Relaxed structures from a DFT study of Mg on Ti's site at the prismatic ⟨a⟩ edge dislocation in Ti (P63/mmc)

They can include metastable forms and reference structures, such as a clean host or a free molecule. Learned potentials proposed many of the starting structures, and made any amorphous part.

The defect in the dipole's cell (MgTi647), relaxed in PBEsol with the first 420 atoms held:
648
Lattice="39.0903 0 0 1.3669 30.2865 0 0 0 9.1859" pbc="T T T"
Ti 23.411 1.481 0.001
Ti 20.424 1.571 0.001
Ti 2.349 1.72 0.001
Ti 17.387 1.731 0.001
Ti 5.351 1.794 0.001
Ti 8.366 1.8 0.001
Ti 11.387 1.804 0.001
Ti 14.396 1.802 0.001
Ti 24.913 3.932 0.001
Ti 27.893 3.876 0.001
Ti 21.937 4.013 0.001
Ti 36.849 3.979 0.001
Ti 0.764 4.079 0.001
Ti 18.945 4.115 0.001
Ti 3.854 4.269 0.001
Ti 6.862 4.295 0.001
Ti 9.87 4.295 0.001
Ti 12.877 4.305 0.001
Ti 15.878 4.289 0.001
Ti 26.432 6.398 0.001
Ti 29.382 6.362 0.001
Ti 32.337 6.375 0.001
Ti 35.302 6.436 0.001
Ti 23.477 6.478 0.001
Ti 38.282 6.525 0.001
Ti 2.228 6.642 0.002
Ti 20.506 6.574 0.001
Ti 17.483 6.685 0.001
Ti 5.391 6.898 0.001
Ti 8.375 6.884 0.002
Ti 11.351 6.891 0.001
Ti 14.333 6.92 0.001
Ti 27.943 8.894 0.002
Ti 30.827 8.877 0.002
Ti 33.71 8.913 0.002
Ti 25.071 8.961 0.001
Ti 36.578 9 0.001
Ti 22.211 9.059 0.001
Ti 39.423 9.109 0.001
Ti 19.377 9.171 0.001
Ti 3.113 9.296 0.001
Ti 16.602 9.344 0.001
Ti 5.839 9.607 0.001
Ti 8.523 9.632 0
Ti 11.192 9.638 0.001
Ti 13.875 9.627 0
Ti 29.385 11.42 0.002
Ti 32.224 11.43 0.001
Ti 26.554 11.479 0.002
Ti 35.054 11.508 0.001
Ti 23.729 11.575 0.001
Ti 37.869 11.627 0.001
Ti 20.923 11.703 0.001
Ti 1.561 11.802 0.001
Ti 18.141 11.864 0.001
Ti 4.327 12.024 0.001
Ti 15.372 12.058 0
Ti 7.117 12.158 0
Ti 9.85 12.176 0
Ti 12.583 12.172 0
Ti 25.189 14.102 0.001
Ti 22.401 14.231 0.001
Ti 19.621 14.385 0.001
Ti 2.85 14.49 0
Ti 16.836 14.532 0
Ti 5.649 14.619 0
Ti 14.035 14.642 0
Ti 8.451 14.713 0
Ti 11.234 14.721 0
Ti 23.858 16.759 0.001
Ti 21.082 16.904 0.001
Ti 18.288 17.035 0.001
Ti 15.478 17.134 0
Ti 7.008 17.199 0
Ti 12.66 17.216 0
Ti 9.834 17.254 0
Ti 22.557 19.407 0.001
Ti 19.756 19.527 0.001
Ti 16.933 19.626 0.001
Ti 8.393 19.742 0
Ti 14.098 19.705 0
Ti 11.25 19.751 0
Ti 21.252 21.999 0.001
Ti 18.423 22.095 0.001
Ti 6.919 22.209 0
Ti 9.806 22.24 0
Ti 12.693 22.23 0
Ti 15.567 22.177 0
Ti 17.145 24.63 0.001
Ti 20.098 24.551 0.001
Ti 8.299 24.703 0.001
Ti 11.252 24.716 0.001
Ti 14.201 24.69 0
Ti 21.702 26.948 0.001
Ti 6.763 27.138 0.001
Ti 15.732 27.129 0.001
Ti 18.709 27.059 0.001
Ti 9.754 27.17 0.001
Ti 12.748 27.167 0.001
Ti 23.264 29.322 0.001
Ti 20.234 29.476 0.001
Ti 5.241 29.573 0.001
Ti 8.236 29.614 0.001
Ti 11.249 29.623 0.001
Ti 14.257 29.614 0.001
Ti 17.243 29.571 0.001
Ti 21.884 0.766 2.297
Ti 18.854 0.921 2.297
Ti 3.864 1.004 2.298
Ti 6.856 1.041 2.298
Ti 9.875 1.048 2.298
Ti 12.889 1.037 2.298
Ti 15.872 0.995 2.297
Ti 26.385 3.129 2.298
Ti 23.403 3.187 2.298
Ti 20.412 3.292 2.297
Ti 38.373 3.281 2.298
Ti 2.346 3.454 2.298
Ti 5.339 3.489 2.298
Ti 8.357 3.471 2.298
Ti 11.383 3.473 2.298
Ti 14.395 3.491 2.297
Ti 17.376 3.454 2.297
Ti 24.949 5.619 2.298
Ti 27.9 5.572 2.298
Ti 30.854 5.567 2.298
Ti 33.814 5.604 2.298
Ti 22 5.694 2.297
Ti 36.776 5.669 2.298
Ti 0.678 5.772 2.298
Ti 19.022 5.796 2.297
Ti 3.771 5.925 2.298
Ti 6.843 5.861 2.298
Ti 9.865 5.852 2.298
Ti 12.887 5.869 2.298
Ti 15.95 5.94 2.297
Ti 29.377 8.042 2.298
Ti 23.627 8.146 2.298
Ti 26.494 8.072 2.298
Ti 32.266 8.056 2.298
Ti 35.148 8.111 2.298
Ti 20.787 8.239 2.297
Ti 38.002 8.199 2.298
Ti 1.756 8.311 2.298
Ti 7.156 8.42 2.299
Ti 9.861 8.409 2.297
Ti 12.566 8.43 2.298
Ti 17.958 8.35 2.297
Ti 4.507 8.522 2.297
Ti 15.214 8.545 2.297
Ti 27.948 10.547 2.298
Ti 30.805 10.533 2.298
Ti 25.107 10.613 2.298
Ti 33.66 10.571 2.298
Ti 22.278 10.708 2.297
Ti 36.501 10.655 2.298
Ti 19.467 10.822 2.297
Ti 39.325 10.765 2.298
Ti 3.027 10.933 2.298
Ti 8.491 11.031 2.296
Ti 11.216 11.036 2.297
Ti 16.682 10.976 2.297
Ti 5.783 11.106 2.297
Ti 13.925 11.126 2.296
Ti 26.55 13.103 2.298
Ti 23.738 13.198 2.298
Ti 20.94 13.322 2.297
Ti 1.539 13.408 2.297
Ti 18.159 13.468 2.297
Ti 4.312 13.583 2.297
Ti 15.382 13.616 2.296
Ti 7.101 13.678 2.296
Ti 9.845 13.676 2.296
Ti 12.59 13.691 2.296
Ti 25.184 15.696 2.298
Ti 22.398 15.835 2.297
Ti 19.62 15.993 2.297
Ti 16.836 16.133 2.297
Ti 5.642 16.208 2.297
Ti 14.029 16.231 2.296
Ti 8.444 16.283 2.297
Ti 11.225 16.29 2.296
Ti 21.103 18.517 2.297
Ti 18.306 18.656 2.297
Ti 6.988 18.82 2.297
Ti 12.653 18.835 2.297
Ti 15.484 18.76 2.297
Ti 9.82 18.866 2.297
Ti 19.839 21.173 2.297
Ti 16.987 21.277 2.297
Ti 8.358 21.395 2.297
Ti 11.242 21.402 2.297
Ti 14.12 21.357 2.297
Ti 21.61 23.662 2.297
Ti 15.668 23.847 2.297
Ti 18.626 23.76 2.297
Ti 6.816 23.886 2.297
Ti 9.772 23.919 2.297
Ti 12.721 23.905 2.297
Ti 20.179 26.227 2.297
Ti 17.201 26.312 2.297
Ti 8.265 26.399 2.297
Ti 11.247 26.414 2.297
Ti 14.226 26.38 2.297
Ti 21.695 28.668 2.297
Ti 6.75 28.849 2.297
Ti 15.731 28.833 2.297
Ti 18.706 28.764 2.297
Ti 9.744 28.885 2.297
Ti 12.745 28.879 2.297
Ti 23.411 1.481 4.594
Ti 20.424 1.571 4.594
Ti 2.349 1.72 4.594
Ti 17.387 1.73 4.594
Ti 5.351 1.794 4.594
Ti 8.366 1.8 4.594
Ti 11.387 1.803 4.594
Ti 14.396 1.802 4.594
Ti 24.913 3.932 4.594
Ti 27.893 3.875 4.594
Ti 21.937 4.013 4.594
Ti 36.849 3.979 4.594
Ti 0.764 4.079 4.594
Ti 18.945 4.115 4.594
Ti 3.854 4.269 4.594
Ti 6.862 4.295 4.594
Ti 9.87 4.295 4.594
Ti 12.877 4.305 4.594
Ti 15.878 4.289 4.594
Ti 26.432 6.398 4.594
Ti 29.382 6.362 4.594
Ti 32.337 6.375 4.594
Ti 35.302 6.436 4.594
Ti 23.477 6.478 4.594
Ti 38.282 6.525 4.594
Ti 2.228 6.642 4.595
Ti 20.506 6.574 4.594
Ti 17.483 6.685 4.594
Ti 5.39 6.898 4.594
Ti 8.375 6.884 4.595
Ti 11.351 6.89 4.594
Ti 14.332 6.92 4.594
Ti 27.943 8.894 4.594
Ti 30.827 8.877 4.595
Ti 33.71 8.913 4.595
Ti 25.071 8.961 4.594
Ti 36.578 9 4.594
Ti 22.211 9.059 4.594
Ti 39.423 9.109 4.594
Ti 19.377 9.171 4.594
Ti 3.113 9.296 4.594
Ti 16.602 9.344 4.594
Ti 5.839 9.607 4.594
Ti 8.523 9.632 4.593
Ti 11.192 9.638 4.594
Ti 13.875 9.628 4.593
Ti 29.385 11.419 4.595
Ti 32.224 11.43 4.594
Ti 26.554 11.479 4.594
Ti 35.054 11.508 4.594
Ti 23.729 11.575 4.594
Ti 37.869 11.626 4.594
Ti 20.923 11.703 4.594
Ti 1.561 11.802 4.594
Ti 18.142 11.864 4.594
Ti 4.327 12.024 4.593
Ti 15.372 12.058 4.593
Ti 7.117 12.158 4.593
Ti 9.85 12.176 4.593
Ti 12.583 12.172 4.593
Ti 25.189 14.102 4.594
Ti 22.401 14.23 4.594
Ti 19.621 14.385 4.594
Ti 2.85 14.49 4.593
Ti 16.836 14.532 4.593
Ti 5.649 14.619 4.593
Ti 14.035 14.642 4.593
Ti 8.451 14.714 4.593
Ti 11.234 14.721 4.593
Ti 23.858 16.759 4.594
Ti 21.082 16.904 4.594
Ti 18.288 17.035 4.594
Ti 15.478 17.134 4.593
Ti 7.008 17.199 4.593
Ti 12.66 17.216 4.593
Ti 9.834 17.254 4.593
Ti 22.557 19.407 4.594
Ti 19.756 19.527 4.594
Ti 16.933 19.626 4.593
Ti 8.393 19.742 4.593
Ti 14.098 19.705 4.593
Ti 11.25 19.751 4.593
Ti 21.252 21.999 4.594
Ti 18.423 22.095 4.593
Ti 6.919 22.209 4.593
Ti 9.806 22.24 4.593
Ti 12.693 22.23 4.593
Ti 15.567 22.177 4.593
Ti 17.145 24.63 4.593
Ti 20.098 24.551 4.594
Ti 8.299 24.703 4.593
Ti 11.252 24.716 4.593
Ti 14.201 24.69 4.593
Ti 21.702 26.948 4.594
Ti 6.763 27.138 4.594
Ti 15.732 27.129 4.594
Ti 18.709 27.059 4.594
Ti 9.754 27.17 4.594
Ti 12.748 27.167 4.594
Ti 23.264 29.322 4.594
Ti 20.234 29.476 4.594
Ti 5.241 29.573 4.594
Ti 8.236 29.614 4.594
Ti 11.249 29.623 4.594
Ti 14.257 29.615 4.594
Ti 17.243 29.571 4.594
Ti 21.884 0.766 6.89
Ti 18.854 0.92 6.89
Ti 3.864 1.004 6.89
Ti 6.856 1.041 6.891
Ti 9.875 1.048 6.891
Ti 12.889 1.037 6.89
Ti 15.872 0.995 6.89
Ti 26.385 3.129 6.891
Ti 23.403 3.187 6.89
Ti 20.412 3.292 6.89
Ti 38.373 3.281 6.891
Ti 2.346 3.454 6.891
Ti 5.339 3.489 6.891
Ti 8.357 3.471 6.891
Ti 11.383 3.473 6.891
Ti 14.395 3.491 6.89
Ti 17.376 3.454 6.89
Ti 24.949 5.619 6.891
Ti 27.901 5.572 6.891
Ti 30.854 5.567 6.891
Ti 33.814 5.604 6.891
Ti 22 5.694 6.89
Ti 36.776 5.669 6.891
Ti 0.678 5.773 6.891
Ti 19.022 5.796 6.89
Ti 3.771 5.925 6.891
Ti 6.843 5.861 6.89
Ti 9.865 5.852 6.891
Ti 12.887 5.869 6.891
Ti 15.95 5.94 6.89
Ti 29.377 8.042 6.891
Ti 23.627 8.146 6.891
Ti 26.494 8.072 6.891
Ti 32.266 8.056 6.891
Ti 35.148 8.111 6.891
Ti 20.787 8.239 6.89
Ti 38.002 8.199 6.891
Ti 1.756 8.311 6.891
Ti 7.156 8.42 6.893
Ti 9.861 8.409 6.89
Ti 12.566 8.43 6.89
Ti 17.958 8.35 6.89
Ti 4.507 8.522 6.89
Ti 15.214 8.545 6.89
Ti 27.948 10.547 6.891
Ti 30.805 10.533 6.891
Ti 25.107 10.613 6.891
Ti 33.66 10.571 6.891
Ti 22.278 10.708 6.89
Ti 36.501 10.655 6.891
Ti 19.467 10.822 6.89
Ti 39.325 10.765 6.891
Ti 3.027 10.933 6.891
Ti 8.491 11.031 6.889
Ti 11.216 11.037 6.89
Ti 16.682 10.977 6.89
Ti 5.783 11.106 6.89
Ti 13.925 11.126 6.889
Ti 26.55 13.103 6.891
Ti 23.738 13.198 6.891
Ti 20.94 13.322 6.89
Ti 1.539 13.408 6.89
Ti 18.159 13.468 6.89
Ti 4.312 13.583 6.89
Ti 15.382 13.616 6.889
Ti 7.101 13.678 6.889
Ti 9.845 13.676 6.89
Ti 12.59 13.691 6.889
Ti 25.184 15.696 6.891
Ti 22.398 15.835 6.89
Ti 19.62 15.993 6.89
Ti 16.835 16.133 6.89
Ti 5.642 16.209 6.89
Ti 14.029 16.231 6.89
Ti 8.444 16.283 6.89
Ti 11.226 16.29 6.89
Ti 21.103 18.517 6.89
Ti 18.306 18.656 6.89
Ti 6.988 18.82 6.89
Ti 12.653 18.835 6.89
Ti 15.484 18.76 6.89
Ti 9.82 18.866 6.89
Ti 19.839 21.173 6.89
Ti 16.987 21.277 6.89
Ti 8.358 21.395 6.89
Ti 11.242 21.402 6.89
Ti 14.12 21.357 6.89
Ti 21.61 23.662 6.89
Ti 15.668 23.847 6.89
Ti 18.626 23.76 6.89
Ti 6.816 23.886 6.89
Ti 9.772 23.919 6.89
Ti 12.721 23.905 6.89
Ti 20.179 26.227 6.89
Ti 17.201 26.312 6.89
Ti 8.265 26.399 6.89
Ti 11.247 26.414 6.89
Ti 14.226 26.38 6.89
Ti 21.695 28.668 6.89
Ti 6.75 28.849 6.89
Ti 15.731 28.832 6.89
Ti 18.706 28.764 6.89
Ti 9.744 28.885 6.89
Ti 12.745 28.879 6.89
Ti 26.388 1.421 0.001
Ti 29.384 1.388 -0.001
Ti 32.386 1.415 0.004
Ti 35.377 1.467 0
Ti 38.379 1.551 0.001
Ti 30.874 3.868 0.002
Ti 33.862 3.91 0.001
Ti 27.992 14.013 0.001
Ti 30.789 13.967 0.002
Ti 33.587 14.025 0.003
Ti 36.384 14.14 0
Ti 39.162 14.31 0.001
Ti 26.632 16.627 0.002
Ti 29.412 16.564 0.003
Ti 34.921 16.655 0.008
Ti 4.19 17.103 0.003
Ti 28.071 19.144 0
Ti 30.774 19.222 0.005
Ti 33.467 19.177 0.007
Ti 25.329 19.262 0.002
Ti 38.986 19.466 0.019
Ti 2.711 19.584 0.001
Ti 24.064 21.89 -0.001
Ti 32.103 21.851 0.03
Ti 4.044 22.138 0.003
Ti 26.185 24.335 0.003
Ti 29.233 24.412 0.003
Ti 32.253 24.441 0.029
Ti 23.082 24.453 0
Ti 38.475 24.483 0.03
Ti 24.738 26.791 0.001
Ti 33.799 26.791 0.024
Ti 36.794 26.8 0.003
Ti 3.774 27.075 0.004
Ti 29.239 29.23 0.001
Ti 32.267 29.232 0.002
Ti 26.245 29.258 0
Ti 38.273 29.318 0.008
Ti 2.238 29.48 0
Ti 34.765 21.729 0.156
Ti 24.876 0.684 2.298
Ti 27.871 0.659 2.298
Ti 30.887 0.666 2.298
Ti 33.902 0.692 2.298
Ti 36.903 0.775 2.298
Ti 0.867 0.934 2.298
Ti 29.378 3.106 2.298
Ti 32.377 3.13 2.298
Ti 35.367 3.181 2.298
Ti 29.372 13.037 2.298
Ti 32.209 13.047 2.297
Ti 35.034 13.132 2.297
Ti 37.844 13.245 2.297
Ti 30.783 15.537 2.298
Ti 27.98 15.593 2.298
Ti 33.585 15.615 2.297
Ti 36.385 15.732 2.297
Ti 39.16 15.905 2.297
Ti 2.841 16.086 2.297
Ti 29.409 18.079 2.297
Ti 32.142 18.068 2.297
Ti 26.639 18.168 2.298
Ti 34.922 18.212 2.296
Ti 23.876 18.348 2.297
Ti 37.668 18.368 2.297
Ti 1.364 18.59 2.297
Ti 4.164 18.734 2.297
Ti 28.108 20.611 2.298
Ti 30.755 20.626 2.297
Ti 33.39 20.639 2.296
Ti 36.198 20.828 2.298
Ti 25.409 20.869 2.297
Ti 22.656 21.049 2.297
Ti 38.895 21.144 2.297
Ti 2.614 21.239 2.297
Ti 5.482 21.333 2.297
Ti 27.781 23.34 2.297
Ti 30.759 23.387 2.297
Ti 33.745 23.425 2.298
Ti 24.64 23.556 2.298
Ti 36.841 23.578 2.297
Ti 39.975 23.707 2.297
Ti 3.857 23.816 2.297
Ti 26.25 25.971 2.298
Ti 29.252 25.981 2.297
Ti 32.241 26.005 2.298
Ti 35.291 25.988 2.297
Ti 23.175 26.124 2.297
Ti 38.374 26.182 2.297
Ti 2.285 26.264 2.297
Ti 5.281 26.344 2.297
Ti 24.735 28.515 2.297
Ti 27.728 28.469 2.297
Ti 30.748 28.481 2.297
Ti 33.784 28.498 2.298
Ti 36.775 28.533 2.297
Ti 39.855 28.695 2.298
Ti 3.764 28.79 2.297
Ti 34.764 21.728 4.441
Ti 26.388 1.421 4.595
Ti 29.384 1.388 4.596
Ti 32.386 1.414 4.591
Ti 35.377 1.467 4.595
Ti 38.379 1.551 4.595
Ti 30.874 3.868 4.594
Ti 33.862 3.91 4.595
Ti 27.992 14.013 4.595
Ti 30.789 13.967 4.593
Ti 33.587 14.025 4.592
Ti 36.384 14.14 4.595
Ti 39.162 14.31 4.594
Ti 26.632 16.627 4.594
Ti 29.412 16.563 4.593
Ti 32.147 16.564 4.596
Ti 34.922 16.655 4.586
Ti 37.693 16.813 4.604
Ti 1.381 16.984 4.596
Ti 4.19 17.103 4.591
Ti 28.071 19.144 4.596
Ti 30.774 19.222 4.59
Ti 33.467 19.175 4.585
Ti 25.329 19.262 4.593
Ti 36.216 19.302 4.626
Ti 38.986 19.466 4.575
Ti 2.711 19.584 4.593
Ti 5.546 19.678 4.596
Ti 26.785 21.729 4.596
Ti 24.064 21.89 4.595
Ti 29.428 21.852 4.604
Ti 32.103 21.851 4.567
Ti 37.452 21.937 4.599
Ti 1.2 22.044 4.607
Ti 4.044 22.138 4.591
Ti 26.185 24.335 4.592
Ti 29.233 24.413 4.592
Ti 32.252 24.44 4.566
Ti 35.349 24.366 4.596
Ti 23.081 24.453 4.594
Ti 38.475 24.483 4.565
Ti 2.382 24.581 4.597
Ti 5.342 24.654 4.596
Ti 24.738 26.791 4.594
Ti 27.728 26.782 4.596
Ti 30.76 26.809 4.603
Ti 33.799 26.79 4.572
Ti 36.794 26.8 4.592
Ti 39.859 26.967 4.597
Ti 3.774 27.075 4.59
Ti 29.238 29.23 4.594
Ti 32.267 29.232 4.593
Ti 26.245 29.258 4.595
Ti 35.276 29.264 4.601
Ti 38.273 29.318 4.588
Ti 2.238 29.48 4.595
Ti 24.876 0.684 6.891
Ti 27.871 0.658 6.891
Ti 30.899 0.664 6.891
Ti 33.895 0.699 6.891
Ti 36.903 0.771 6.891
Ti 0.87 0.936 6.891
Ti 29.378 3.107 6.891
Ti 32.375 3.128 6.891
Ti 35.37 3.182 6.891
Ti 29.372 13.036 6.891
Ti 32.209 13.045 6.891
Ti 35.034 13.127 6.891
Ti 37.845 13.247 6.89
Ti 30.777 15.529 6.891
Ti 27.979 15.594 6.891
Ti 33.587 15.596 6.89
Ti 36.377 15.732 6.89
Ti 39.162 15.905 6.89
Ti 2.844 16.092 6.89
Ti 29.412 18.074 6.89
Ti 32.145 18.065 6.89
Ti 26.64 18.169 6.891
Ti 34.889 18.171 6.889
Ti 23.877 18.348 6.89
Ti 37.679 18.425 6.89
Ti 1.343 18.609 6.89
Ti 4.156 18.727 6.89
Ti 33.415 20.504 6.888
Ti 28.123 20.616 6.891
Ti 30.784 20.598 6.89
Ti 25.41 20.862 6.89
Ti 22.655 21.049 6.89
Ti 36.06 20.986 6.891
Ti 38.851 21.092 6.89
Ti 2.619 21.236 6.89
Ti 5.478 21.336 6.89
Ti 27.778 23.344 6.89
Mg 33.779 23.321 6.891
Ti 30.699 23.38 6.891
Ti 24.643 23.555 6.891
Ti 37 23.625 6.891
Ti 39.943 23.729 6.89
Ti 3.847 23.805 6.89
Ti 26.25 25.97 6.891
Ti 29.262 25.975 6.89
Ti 32.309 26.012 6.89
Ti 35.276 26.047 6.891
Ti 23.175 26.125 6.89
Ti 38.374 26.16 6.89
Ti 2.299 26.272 6.89
Ti 5.277 26.346 6.89
Ti 24.736 28.514 6.89
Ti 27.736 28.468 6.89
Ti 30.756 28.487 6.89
Ti 33.776 28.481 6.89
Ti 36.803 28.543 6.891
Ti 39.848 28.702 6.89
Ti 3.765 28.787 6.891
Ti 32.147 16.564 9.184
Ti 37.692 16.813 9.176
Ti 1.381 16.985 9.184
Ti 36.216 19.302 9.154
Ti 5.546 19.678 9.184
Ti 26.785 21.729 9.182
Ti 29.427 21.852 9.177
Ti 37.452 21.937 9.183
Ti 1.2 22.044 9.173
Ti 35.349 24.366 9.184
Ti 2.383 24.581 9.184
Ti 5.343 24.654 9.184
Ti 27.729 26.782 9.185
Ti 30.761 26.809 9.178
Ti 39.859 26.967 9.184
Ti 35.276 29.264 9.18
